Relaxed structures from a DFT study of these cases:
- the reaction Hacac → acac* + H* (by O-H scission, opening one of the surface's Si-Si bonds; Hacac = acetylacetone (enol)) on Si(100)-(2×1), with one H on each dimer atom
- the reaction Si-H* + Hacac → Si-acac* + H2 (Hacac = acetylacetone (enol)) on Si(100)-(2×1), with one H on each dimer atom
- the reaction Hacac → C5H8O2* (in which the surface's Si-Si bond parts; Hacac = acetylacetone (enol)) on Si(100)-(2×1), with one H on each dimer atom
- acetylacetone (enol) adsorbed on Si(100)-(2×1), with one H on each dimer atom

They can include metastable forms and reference structures, such as a clean host or a free molecule. Learned potentials proposed many of the starting structures, and made any amorphous part.

A slab (C5H32O2Si56), relaxed in r2SCAN+rVV10 with the first 32 atoms held:
95
Lattice="10.8715 0 0 0 10.8715 0 0 0 32.5" pbc="T T F"
H 0.806 0.806 6.006
H 6.239 0.804 6
H 1.912 1.912 6.006
H 7.35 1.914 6
H 3.524 3.524 6.006
H 8.957 3.522 6
H 4.63 4.63 6.006
H 10.068 4.632 6
H 0.804 6.239 6
H 6.242 6.242 6.006
H 7.348 7.348 6.006
H 1.914 7.35 6
H 3.522 8.957 6
H 8.959 8.959 6.006
H 4.632 10.068 6
H 10.066 10.066 6.006
Si 0 0 6.928
Si 5.436 0 6.928
Si 2.718 2.718 6.928
Si 8.154 2.718 6.928
Si 0 5.436 6.928
Si 5.436 5.436 6.928
Si 2.718 8.154 6.928
Si 8.154 8.154 6.928
Si 4.077 1.359 8.287
Si 9.513 1.359 8.287
Si 1.359 4.077 8.287
Si 6.795 4.077 8.287
Si 4.077 6.795 8.287
Si 9.513 6.795 8.287
Si 1.359 9.513 8.287
Si 6.795 9.513 8.287
Si 8.132 0.022 9.642
Si 5.457 2.696 9.642
Si 10.851 2.743 9.643
Si 8.179 5.415 9.643
Si 2.694 5.46 9.646
Si 0.025 8.13 9.646
Si 5.41 8.175 9.643
Si 2.739 10.846 9.643
Si 1.359 1.358 10.917
Si 4.077 4.079 10.919
Si 6.794 6.795 10.916
Si 9.515 9.513 10.919
Si 6.793 1.358 11.076
Si 9.528 4.093 11.081
Si 1.361 6.797 11.092
Si 4.059 9.495 11.083
Si 2.716 2.719 12.232
Si 5.432 5.442 12.236
Si 8.155 8.152 12.232
Si 0.007 10.868 12.236
Si 8.165 2.729 12.456
Si 0.011 5.447 12.508
Si 2.708 8.144 12.516
Si 5.422 10.858 12.458
Si 9.587 1.303 13.699
Si 4 1.413 13.702
Si 1.454 4.003 13.745
Si 6.739 4.151 13.699
Si 9.438 6.889 13.745
Si 6.849 9.436 13.702
Si 4.15 6.703 13.755
Si 1.267 9.586 13.756
Si 2.205 0.513 14.94
Si 0.504 2.213 14.934
Si 4.981 3.172 14.903
Si 7.648 5.94 14.935
Si 5.948 7.642 14.94
Si 8.607 10.416 14.904
Si 3.293 4.861 14.952
Si 10.296 8.729 14.953
H 1.103 6.536 16.076
H 2.579 0.173 16.346
H 0.12 2.571 16.334
H 5.364 2.792 16.298
H 8.007 5.556 16.334
O 2.21 7.645 16.26
H 5.603 8.019 16.343
H 8.227 10.8 16.298
H 3.01 5.125 16.39
O 0.433 5.864 16.442
H 10.561 8.445 16.391
C 2.254 7.691 17.511
H 3.763 9.2 17.453
C 0.541 5.97 17.751
H 10.719 4.031 18.234
H 9.479 5.27 18.242
C 3.196 8.639 18.19
C 1.422 6.855 18.321
C 10.517 5.067 18.514
H 3.881 8.086 18.838
H 2.637 9.329 18.826
H 1.486 6.918 19.398
H 10.646 5.19 19.587

A slab (C5H32O2Si56), relaxed in r2SCAN+rVV10 with the first 32 atoms held:
95
Lattice="10.8715 0 0 0 10.8715 0 0 0 32.5" pbc="T T F"
H 0.806 0.806 6.006
H 6.239 0.804 6
H 1.912 1.912 6.006
H 7.35 1.914 6
H 3.524 3.524 6.006
H 8.957 3.522 6
H 4.63 4.63 6.006
H 10.068 4.632 6
H 0.804 6.239 6
H 6.242 6.242 6.006
H 7.348 7.348 6.006
H 1.914 7.35 6
H 3.522 8.957 6
H 8.959 8.959 6.006
H 4.632 10.068 6
H 10.066 10.066 6.006
Si 0 0 6.928
Si 5.436 0 6.928
Si 2.718 2.718 6.928
Si 8.154 2.718 6.928
Si 0 5.436 6.928
Si 5.436 5.436 6.928
Si 2.718 8.154 6.928
Si 8.154 8.154 6.928
Si 4.077 1.359 8.287
Si 9.513 1.359 8.287
Si 1.359 4.077 8.287
Si 6.795 4.077 8.287
Si 4.077 6.795 8.287
Si 9.513 6.795 8.287
Si 1.359 9.513 8.287
Si 6.795 9.513 8.287
Si 8.125 0.029 9.64
Si 5.461 2.693 9.646
Si 10.86 2.737 9.646
Si 8.167 5.417 9.645
Si 2.698 5.455 9.643
Si 0.024 8.13 9.641
Si 5.418 8.166 9.646
Si 2.737 10.861 9.643
Si 1.377 1.377 10.946
Si 4.078 4.072 10.922
Si 6.778 6.776 10.946
Si 9.508 9.517 10.903
Si 6.794 1.36 11.091
Si 9.51 4.075 11.063
Si 1.362 6.79 11.077
Si 4.08 9.519 11.058
Si 10.864 0.005 12.219
Si 8.151 8.16 12.222
Si 2.748 2.737 12.282
Si 5.414 5.404 12.278
Si 8.165 2.725 12.478
Si 10.864 5.426 12.461
Si 2.723 8.171 12.451
Si 5.427 10.861 12.477
Si 9.593 1.285 13.721
Si 1.412 4 13.735
Si 4.148 6.751 13.716
Si 9.448 6.882 13.696
Si 6.873 9.438 13.721
Si 1.278 9.59 13.692
Si 4.011 1.412 13.753
Si 6.74 4.144 13.752
Si 2.198 0.479 14.947
Si 7.68 5.96 14.93
Si 5.955 7.649 14.946
Si 10.371 8.664 14.923
Si 8.667 10.364 14.935
Si 0.505 2.195 14.961
Si 5.359 2.793 15.105
Si 2.753 5.415 15.057
H 6.288 1.85 15.805
H 1.81 6.343 15.75
H 0.104 2.573 16.347
O 3.525 4.71 16.339
H 8.112 5.615 16.316
H 5.583 8.021 16.344
H 10.749 8.286 16.317
H 8.299 10.731 16.335
H 2.529 10.859 16.312
C 4.447 3.629 16.623
H 6.011 5.077 17.066
H 4.184 1.546 17.319
C 3.714 2.522 17.33
C 5.503 4.24 17.547
H 2.36 4.477 17.699
H 6.246 3.496 17.836
C 2.604 2.651 18.083
O 1.927 3.81 18.261
H 0.967 1.335 18.422
H 5.011 4.605 18.452
H 2.558 0.616 18.745
C 1.968 1.526 18.82
H 1.849 1.794 19.872

A slab (C5H32O2Si56), relaxed in r2SCAN+rVV10 with the first 32 atoms held:
95
Lattice="10.8715 0 0 0 10.8715 0 0 0 32.5" pbc="T T F"
H 0.806 0.806 6.006
H 6.239 0.804 6
H 1.912 1.912 6.006
H 7.35 1.914 6
H 3.524 3.524 6.006
H 8.957 3.522 6
H 4.63 4.63 6.006
H 10.068 4.632 6
H 0.804 6.239 6
H 6.242 6.242 6.006
H 7.348 7.348 6.006
H 1.914 7.35 6
H 3.522 8.957 6
H 8.959 8.959 6.006
H 4.632 10.068 6
H 10.066 10.066 6.006
Si 0 0 6.928
Si 5.436 0 6.928
Si 2.718 2.718 6.928
Si 8.154 2.718 6.928
Si 0 5.436 6.928
Si 5.436 5.436 6.928
Si 2.718 8.154 6.928
Si 8.154 8.154 6.928
Si 4.077 1.359 8.287
Si 9.513 1.359 8.287
Si 1.359 4.077 8.287
Si 6.795 4.077 8.287
Si 4.077 6.795 8.287
Si 9.513 6.795 8.287
Si 1.359 9.513 8.287
Si 6.795 9.513 8.287
Si 8.128 0.021 9.643
Si 5.457 2.692 9.643
Si 10.85 2.739 9.642
Si 8.175 5.415 9.642
Si 2.697 5.461 9.643
Si 0.025 8.133 9.643
Si 5.412 8.178 9.646
Si 2.743 10.848 9.646
Si 1.361 1.36 10.919
Si 4.077 4.076 10.916
Si 6.795 6.797 10.919
Si 9.512 9.512 10.917
Si 6.778 1.342 11.083
Si 9.512 4.076 11.076
Si 1.375 6.81 11.081
Si 4.079 9.515 11.092
Si 2.724 2.715 12.235
Si 5.434 5.437 12.231
Si 8.15 8.161 12.236
Si 0.002 10.869 12.232
Si 8.14 2.704 12.457
Si 0.011 5.447 12.455
Si 2.729 8.165 12.507
Si 5.426 10.861 12.515
Si 9.567 1.282 13.701
Si 1.434 4.022 13.699
Si 6.718 4.131 13.701
Si 4.172 6.72 13.744
Si 9.457 6.869 13.698
Si 1.285 9.608 13.745
Si 3.985 1.433 13.753
Si 6.868 9.421 13.756
Si 0.454 2.263 14.903
Si 4.924 3.23 14.939
Si 3.223 4.931 14.935
Si 7.698 5.889 14.903
Si 10.367 8.658 14.933
Si 8.667 10.36 14.939
Si 2.144 0.576 14.951
Si 6.011 7.578 14.952
H 3.826 9.263 16.082
H 0.073 2.644 16.297
H 5.3 2.886 16.343
H 2.839 5.291 16.334
H 8.08 5.508 16.297
H 10.722 8.275 16.334
O 4.939 10.359 16.267
H 8.33 10.734 16.345
H 2.412 0.295 16.389
H 5.726 7.841 16.39
O 3.146 8.598 16.445
H 6.425 1.106 17.472
C 4.988 10.4 17.518
C 3.245 8.71 17.755
C 5.97 0.436 18.196
H 2.492 6.792 18.23
H 1.291 8.07 18.246
C 4.137 9.583 18.327
C 2.323 7.833 18.516
H 6.754 10.704 18.664
H 5.485 1.009 18.988
H 4.195 9.648 19.404
H 2.457 7.947 19.588

A slab (C5H32O2Si56), relaxed in r2SCAN+rVV10 with the first 32 atoms held:
95
Lattice="10.8715 0 0 0 10.8715 0 0 0 32.5" pbc="T T F"
H 0.806 0.806 6.006
H 6.239 0.804 6
H 1.912 1.912 6.006
H 7.35 1.914 6
H 3.524 3.524 6.006
H 8.957 3.522 6
H 4.63 4.63 6.006
H 10.068 4.632 6
H 0.804 6.239 6
H 6.242 6.242 6.006
H 7.348 7.348 6.006
H 1.914 7.35 6
H 3.522 8.957 6
H 8.959 8.959 6.006
H 4.632 10.068 6
H 10.066 10.066 6.006
Si 0 0 6.928
Si 5.436 0 6.928
Si 2.718 2.718 6.928
Si 8.154 2.718 6.928
Si 0 5.436 6.928
Si 5.436 5.436 6.928
Si 2.718 8.154 6.928
Si 8.154 8.154 6.928
Si 4.077 1.359 8.287
Si 9.513 1.359 8.287
Si 1.359 4.077 8.287
Si 6.795 4.077 8.287
Si 4.077 6.795 8.287
Si 9.513 6.795 8.287
Si 1.359 9.513 8.287
Si 6.795 9.513 8.287
Si 8.125 0.029 9.64
Si 5.461 2.693 9.646
Si 10.86 2.737 9.645
Si 8.166 5.418 9.644
Si 2.698 5.455 9.643
Si 0.024 8.13 9.642
Si 5.417 8.166 9.645
Si 2.737 10.86 9.644
Si 1.377 1.376 10.945
Si 4.078 4.073 10.921
Si 6.777 6.777 10.946
Si 9.508 9.518 10.903
Si 6.794 1.36 11.091
Si 9.508 4.074 11.061
Si 1.363 6.791 11.078
Si 4.079 9.517 11.061
Si 10.865 0.004 12.22
Si 8.15 8.161 12.221
Si 2.748 2.737 12.28
Si 5.413 5.405 12.278
Si 8.166 2.725 12.478
Si 10.86 5.426 12.457
Si 2.724 8.168 12.457
Si 5.426 10.862 12.477
Si 9.593 1.284 13.722
Si 1.408 4.001 13.728
Si 6.741 4.145 13.749
Si 4.149 6.746 13.725
Si 9.448 6.884 13.695
Si 6.873 9.44 13.72
Si 1.28 9.591 13.694
Si 4.011 1.415 13.753
Si 2.2 0.481 14.947
Si 7.682 5.96 14.93
Si 5.957 7.65 14.947
Si 10.371 8.664 14.924
Si 8.667 10.363 14.935
Si 0.505 2.197 14.96
Si 5.36 2.798 15.103
Si 2.745 5.407 15.058
H 1.804 6.339 15.749
H 6.292 1.859 15.802
H 0.108 2.574 16.347
O 3.485 4.675 16.344
H 8.115 5.612 16.315
H 5.589 8.023 16.345
H 10.747 8.285 16.318
H 8.297 10.731 16.334
H 2.531 10.867 16.314
C 4.449 3.632 16.624
H 5.951 5.151 17.034
H 4.273 1.549 17.346
C 3.764 2.506 17.349
C 5.499 4.287 17.525
H 2.329 4.405 17.7
H 6.287 3.581 17.789
C 2.65 2.595 18.101
O 1.927 3.726 18.271
H 1.074 1.206 18.435
H 5.015 4.623 18.445
H 2.693 0.568 18.786
C 2.059 1.45 18.844
H 1.914 1.723 19.891

A slab (C5H32O2Si56), relaxed in r2SCAN+rVV10 with the first 32 atoms held:
95
Lattice="10.8715 0 0 0 10.8715 0 0 0 32.5" pbc="T T F"
H 0.806 0.806 6.006
H 6.239 0.804 6
H 1.912 1.912 6.006
H 7.35 1.914 6
H 3.524 3.524 6.006
H 8.957 3.522 6
H 4.63 4.63 6.006
H 10.068 4.632 6
H 0.804 6.239 6
H 6.242 6.242 6.006
H 7.348 7.348 6.006
H 1.914 7.35 6
H 3.522 8.957 6
H 8.959 8.959 6.006
H 4.632 10.068 6
H 10.066 10.066 6.006
Si 0 0 6.928
Si 5.436 0 6.928
Si 2.718 2.718 6.928
Si 8.154 2.718 6.928
Si 0 5.436 6.928
Si 5.436 5.436 6.928
Si 2.718 8.154 6.928
Si 8.154 8.154 6.928
Si 4.077 1.359 8.287
Si 9.513 1.359 8.287
Si 1.359 4.077 8.287
Si 6.795 4.077 8.287
Si 4.077 6.795 8.287
Si 9.513 6.795 8.287
Si 1.359 9.513 8.287
Si 6.795 9.513 8.287
Si 8.131 0.024 9.645
Si 5.459 2.695 9.644
Si 10.848 2.741 9.644
Si 8.176 5.413 9.643
Si 2.695 5.46 9.644
Si 0.024 8.131 9.644
Si 5.413 8.177 9.644
Si 2.742 10.847 9.643
Si 1.359 1.357 10.915
Si 4.078 4.079 10.917
Si 6.795 6.795 10.918
Si 9.514 9.513 10.919
Si 6.795 1.36 11.084
Si 9.511 4.077 11.083
Si 1.359 6.797 11.085
Si 4.077 9.513 11.085
Si 0.002 0 12.235
Si 2.718 2.716 12.226
Si 5.436 5.438 12.235
Si 8.154 8.154 12.233
Si 5.435 0.001 12.485
Si 8.152 2.72 12.486
Si 10.87 5.437 12.482
Si 2.719 8.155 12.488
Si 9.59 1.284 13.725
Si 4.002 1.44 13.723
Si 1.436 4 13.714
Si 6.715 4.153 13.728
Si 4.152 6.718 13.729
Si 9.435 6.87 13.726
Si 6.871 9.436 13.724
Si 1.286 9.591 13.731
Si 2.212 0.518 14.943
Si 0.509 2.216 14.94
Si 4.925 3.228 14.949
Si 3.219 4.925 14.936
Si 7.643 5.945 14.944
Si 5.944 7.648 14.946
Si 10.361 8.663 14.941
Si 8.659 10.366 14.942
H 2.592 0.159 16.341
H 0.133 2.59 16.335
H 5.3 2.848 16.342
H 2.813 5.295 16.316
H 8.013 5.575 16.343
H 5.581 8.027 16.343
H 10.731 8.287 16.339
H 8.284 10.738 16.339
H 3.217 8.561 17.094
H 10.252 4.491 17.964
C 2.749 8.471 18.079
H 1.798 8.998 18.067
H 0.448 6.987 18.397
C 2.574 7.033 18.402
C 1.355 6.412 18.517
O 3.698 6.361 18.548
H 3.395 5.396 18.727
C 1.291 5.008 18.775
H 3.426 8.938 18.797
O 2.33 4.32 18.901
C 10.818 4.352 18.889
H 0.061 3.289 19.09
H 10.238 4.819 19.688

A slab (C5H32O2Si56), relaxed in r2SCAN+rVV10 with the first 32 atoms held:
95
Lattice="10.8715 0 0 0 10.8715 0 0 0 32.5" pbc="T T F"
H 0.806 0.806 6.006
H 6.239 0.804 6
H 1.912 1.912 6.006
H 7.35 1.914 6
H 3.524 3.524 6.006
H 8.957 3.522 6
H 4.63 4.63 6.006
H 10.068 4.632 6
H 0.804 6.239 6
H 6.242 6.242 6.006
H 7.348 7.348 6.006
H 1.914 7.35 6
H 3.522 8.957 6
H 8.959 8.959 6.006
H 4.632 10.068 6
H 10.066 10.066 6.006
Si 0 0 6.928
Si 5.436 0 6.928
Si 2.718 2.718 6.928
Si 8.154 2.718 6.928
Si 0 5.436 6.928
Si 5.436 5.436 6.928
Si 2.718 8.154 6.928
Si 8.154 8.154 6.928
Si 4.077 1.359 8.287
Si 9.513 1.359 8.287
Si 1.359 4.077 8.287
Si 6.795 4.077 8.287
Si 4.077 6.795 8.287
Si 9.513 6.795 8.287
Si 1.359 9.513 8.287
Si 6.795 9.513 8.287
Si 8.13 0.023 9.645
Si 5.458 2.695 9.644
Si 10.849 2.742 9.645
Si 8.18 5.412 9.642
Si 2.693 5.459 9.644
Si 0.023 8.13 9.644
Si 5.413 8.178 9.643
Si 2.741 10.85 9.643
Si 1.36 1.36 10.919
Si 4.074 4.075 10.917
Si 6.799 6.795 10.913
Si 9.514 9.512 10.919
Si 6.795 1.361 11.085
Si 9.514 4.077 11.086
Si 1.356 6.794 11.085
Si 4.077 9.515 11.082
Si 0 0.001 12.233
Si 2.716 2.719 12.239
Si 5.44 5.436 12.222
Si 8.155 8.152 12.235
Si 5.434 0.004 12.485
Si 8.155 2.718 12.487
Si 0 5.434 12.492
Si 2.716 8.156 12.479
Si 9.594 1.285 13.728
Si 4 1.438 13.731
Si 1.435 4 13.736
Si 6.714 4.153 13.721
Si 4.153 6.718 13.705
Si 9.433 6.869 13.735
Si 6.871 9.44 13.722
Si 1.284 9.591 13.725
Si 2.211 0.506 14.95
Si 4.93 3.229 14.948
Si 3.234 4.936 14.934
Si 7.63 5.946 14.944
Si 5.933 7.651 14.93
Si 10.364 8.666 14.942
Si 8.66 10.367 14.942
Si 0.507 2.209 14.958
H 2.59 0.119 16.341
H 5.311 2.861 16.344
H 2.88 5.359 16.313
H 7.975 5.569 16.347
H 5.55 8.03 16.324
H 10.745 8.297 16.339
H 8.28 10.737 16.338
H 0.127 2.573 16.353
H 10.62 5.367 16.708
C 10.588 5.371 17.804
H 10.028 4.492 18.119
H 10.08 6.283 18.115
C 1.126 5.298 18.311
O 1.676 4.176 18.421
H 1.337 7.462 18.512
C 1.831 6.505 18.602
H 4.893 7.624 18.691
H 3.068 4.598 18.84
C 3.153 6.451 18.976
O 3.782 5.301 19.077
H 3.439 8.567 19.103
C 3.981 7.643 19.29
H 4.286 7.609 20.338

A slab (C5H32O2Si56), relaxed in r2SCAN+rVV10 with the first 32 atoms held:
95
Lattice="10.8715 0 0 0 10.8715 0 0 0 32.5" pbc="T T F"
H 0.806 0.806 6.005
H 6.239 0.804 6
H 1.912 1.912 6.005
H 7.35 1.914 6
H 3.524 3.524 6.005
H 8.957 3.522 6
H 4.63 4.63 6.005
H 10.068 4.632 6
H 0.804 6.239 6
H 6.242 6.242 6.005
H 7.348 7.348 6.005
H 1.914 7.35 6
H 3.522 8.957 6
H 8.959 8.959 6.005
H 4.632 10.068 6
H 10.066 10.066 6.005
Si 0 0 6.928
Si 5.436 0 6.928
Si 2.718 2.718 6.928
Si 8.154 2.718 6.928
Si 0 5.436 6.928
Si 5.436 5.436 6.928
Si 2.718 8.154 6.928
Si 8.154 8.154 6.928
Si 4.077 1.359 8.287
Si 9.513 1.359 8.287
Si 1.359 4.077 8.287
Si 6.795 4.077 8.287
Si 4.077 6.795 8.287
Si 9.513 6.795 8.287
Si 1.359 9.513 8.287
Si 6.795 9.513 8.287
Si 8.128 0.024 9.64
Si 0 2.732 9.648
Si 5.461 2.691 9.646
Si 8.157 5.421 9.644
Si 2.691 5.462 9.641
Si 0.022 8.132 9.641
Si 5.421 8.159 9.644
Si 2.736 10.866 9.646
Si 4.081 4.085 10.911
Si 9.512 9.515 10.912
Si 1.399 1.388 10.971
Si 9.505 4.07 11.037
Si 6.767 6.77 10.963
Si 4.08 9.513 11.044
Si 6.798 1.355 11.086
Si 1.357 6.798 11.08
Si 0.004 0.006 12.227
Si 8.15 8.153 12.231
Si 2.781 2.769 12.309
Si 5.398 5.391 12.301
Si 10.838 5.425 12.437
Si 8.16 2.741 12.454
Si 2.727 8.181 12.453
Si 5.428 10.843 12.461
Si 9.578 1.286 13.702
Si 1.383 4.029 13.718
Si 4.118 6.751 13.731
Si 9.432 6.858 13.707
Si 6.866 9.428 13.729
Si 1.281 9.589 13.71
Si 4.044 1.405 13.758
Si 6.687 4.074 13.751
Si 2.2 0.504 14.939
Si 0.491 2.208 14.928
Si 7.646 5.901 14.902
Si 5.951 7.623 14.94
Si 10.365 8.648 14.92
Si 8.672 10.355 14.924
Si 2.619 5.511 15.048
H 7.009 1.704 15.235
Si 5.674 2.377 15.18
H 1.658 6.477 15.662
H 3.28 4.806 16.178
H 2.515 0.115 16.347
H 0.115 2.577 16.329
H 8.058 5.56 16.303
H 5.595 7.987 16.349
H 10.734 8.287 16.323
H 8.328 10.717 16.335
O 5.375 3.549 16.439
O 5.173 1.009 16.458
C 5.549 1.02 17.673
C 5.67 3.436 17.707
H 6.362 9.959 17.899
H 6.471 5.378 17.975
H 4.642 10.059 18.218
C 5.872 2.22 18.33
H 4.755 5.24 18.304
C 5.716 4.733 18.43
C 5.592 10.575 18.37
H 6.144 2.202 19.374
H 5.802 10.673 19.433
H 5.928 4.602 19.489

A slab (C5H30O2Si56), relaxed in r2SCAN+rVV10 with the first 32 atoms held:
93
Lattice="10.8715 0 0 0 10.8715 0 0 0 32.5" pbc="T T F"
H 0.806 0.806 6.006
H 6.239 0.804 6
H 1.912 1.912 6.006
H 7.35 1.914 6
H 3.524 3.524 6.006
H 8.957 3.522 6
H 4.63 4.63 6.006
H 10.068 4.632 6
H 0.804 6.239 6
H 6.242 6.242 6.006
H 7.348 7.348 6.006
H 1.914 7.35 6
H 3.522 8.957 6
H 8.959 8.959 6.006
H 4.632 10.068 6
H 10.066 10.066 6.006
Si 0 0 6.928
Si 5.436 0 6.928
Si 2.718 2.718 6.928
Si 8.154 2.718 6.928
Si 0 5.436 6.928
Si 5.436 5.436 6.928
Si 2.718 8.154 6.928
Si 8.154 8.154 6.928
Si 4.077 1.359 8.287
Si 9.513 1.359 8.287
Si 1.359 4.077 8.287
Si 6.795 4.077 8.287
Si 4.077 6.795 8.287
Si 9.513 6.795 8.287
Si 1.359 9.513 8.287
Si 6.795 9.513 8.287
Si 8.13 0.024 9.644
Si 5.461 2.693 9.642
Si 10.85 2.737 9.644
Si 8.175 5.415 9.642
Si 2.696 5.459 9.643
Si 0.027 8.132 9.64
Si 5.409 8.18 9.645
Si 2.739 10.849 9.647
Si 1.354 1.353 10.929
Si 4.078 4.074 10.916
Si 6.794 6.8 10.915
Si 9.516 9.512 10.913
Si 6.787 1.353 11.085
Si 9.512 4.075 11.075
Si 1.363 6.801 11.082
Si 4.077 9.518 11.09
Si 2.728 2.709 12.235
Si 5.434 5.441 12.228
Si 8.163 8.153 12.226
Si 10.86 10.866 12.249
Si 8.147 2.72 12.473
Si 0.006 5.431 12.468
Si 2.713 8.164 12.492
Si 5.451 10.854 12.5
Si 9.581 1.303 13.725
Si 4.003 1.418 13.736
Si 1.448 4.012 13.709
Si 6.713 4.151 13.715
Si 4.164 6.735 13.723
Si 9.438 6.852 13.704
Si 6.944 9.463 13.733
Si 1.256 9.576 13.75
Si 2.187 0.515 14.946
Si 0.508 2.241 14.931
Si 4.922 3.229 14.933
Si 3.232 4.943 14.932
Si 7.649 5.936 14.926
Si 5.975 7.664 14.913
Si 10.314 8.639 14.938
Si 8.683 10.482 15.093
O 7.297 0.188 16.092
H 0.146 2.646 16.323
H 5.306 2.892 16.339
H 2.85 5.307 16.332
H 8.027 5.565 16.325
H 5.604 8.008 16.324
H 10.721 8.21 16.316
H 2.551 0.156 16.354
O 9.75 0.037 16.584
H 5.05 10.248 17.144
C 7.089 10.78 17.344
H 5.326 1.033 17.641
C 5.673 0.007 17.783
C 9.453 10.633 17.804
C 8.129 10.464 18.21
H 0.364 9.695 18.444
H 0.345 0.565 18.65
C 10.605 10.536 18.742
H 5.548 10.59 18.824
H 7.909 10.234 19.242
H 10.287 10.406 19.774

A slab (C5H30O2Si56), relaxed in r2SCAN+rVV10 with the first 32 atoms held:
93
Lattice="10.8715 0 0 0 10.8715 0 0 0 32.5" pbc="T T F"
H 0.806 0.806 6.006
H 6.239 0.804 6
H 1.912 1.912 6.006
H 7.35 1.914 6
H 3.524 3.524 6.006
H 8.957 3.522 6
H 4.63 4.63 6.006
H 10.068 4.632 6
H 0.804 6.239 6
H 6.242 6.242 6.006
H 7.348 7.348 6.006
H 1.914 7.35 6
H 3.522 8.957 6
H 8.959 8.959 6.006
H 4.632 10.068 6
H 10.066 10.066 6.006
Si 0 0 6.928
Si 5.436 0 6.928
Si 2.718 2.718 6.928
Si 8.154 2.718 6.928
Si 0 5.436 6.928
Si 5.436 5.436 6.928
Si 2.718 8.154 6.928
Si 8.154 8.154 6.928
Si 4.077 1.359 8.287
Si 9.513 1.359 8.287
Si 1.359 4.077 8.287
Si 6.795 4.077 8.287
Si 4.077 6.795 8.287
Si 9.513 6.795 8.287
Si 1.359 9.513 8.287
Si 6.795 9.513 8.287
Si 8.13 0.024 9.644
Si 5.461 2.694 9.643
Si 10.851 2.737 9.644
Si 8.175 5.415 9.642
Si 2.696 5.459 9.644
Si 0.027 8.132 9.641
Si 5.409 8.18 9.645
Si 2.739 10.849 9.647
Si 1.354 1.353 10.929
Si 4.078 4.074 10.916
Si 6.794 6.8 10.915
Si 9.516 9.512 10.913
Si 6.786 1.353 11.085
Si 9.513 4.076 11.075
Si 1.364 6.8 11.082
Si 4.077 9.518 11.09
Si 2.727 2.709 12.237
Si 5.433 5.442 12.228
Si 8.163 8.153 12.226
Si 10.86 10.865 12.248
Si 8.148 2.72 12.472
Si 0.006 5.431 12.468
Si 2.713 8.164 12.493
Si 5.451 10.853 12.501
Si 9.58 1.303 13.725
Si 4.003 1.417 13.737
Si 1.447 4.011 13.71
Si 6.714 4.152 13.714
Si 4.163 6.735 13.724
Si 9.438 6.853 13.704
Si 6.942 9.461 13.732
Si 1.256 9.576 13.749
Si 2.186 0.514 14.946
Si 0.507 2.24 14.931
Si 4.923 3.232 14.931
Si 3.231 4.942 14.932
Si 7.65 5.936 14.926
Si 5.975 7.662 14.915
Si 10.312 8.642 14.936
Si 8.677 10.484 15.092
O 7.279 0.209 16.074
H 0.143 2.642 16.323
H 5.307 2.902 16.338
H 2.852 5.303 16.333
H 8.028 5.564 16.324
H 5.608 8.008 16.326
H 10.72 8.211 16.313
H 2.55 0.154 16.355
O 9.725 0.03 16.591
H 5.023 10.234 17.125
C 7.053 10.794 17.32
H 5.276 1.042 17.555
C 5.633 0.025 17.743
C 9.41 10.618 17.806
C 8.081 10.46 18.196
H 0.296 9.645 18.461
H 0.308 0.514 18.673
C 10.55 10.498 18.755
H 5.5 10.647 18.793
H 7.847 10.223 19.223
H 10.218 10.37 19.783
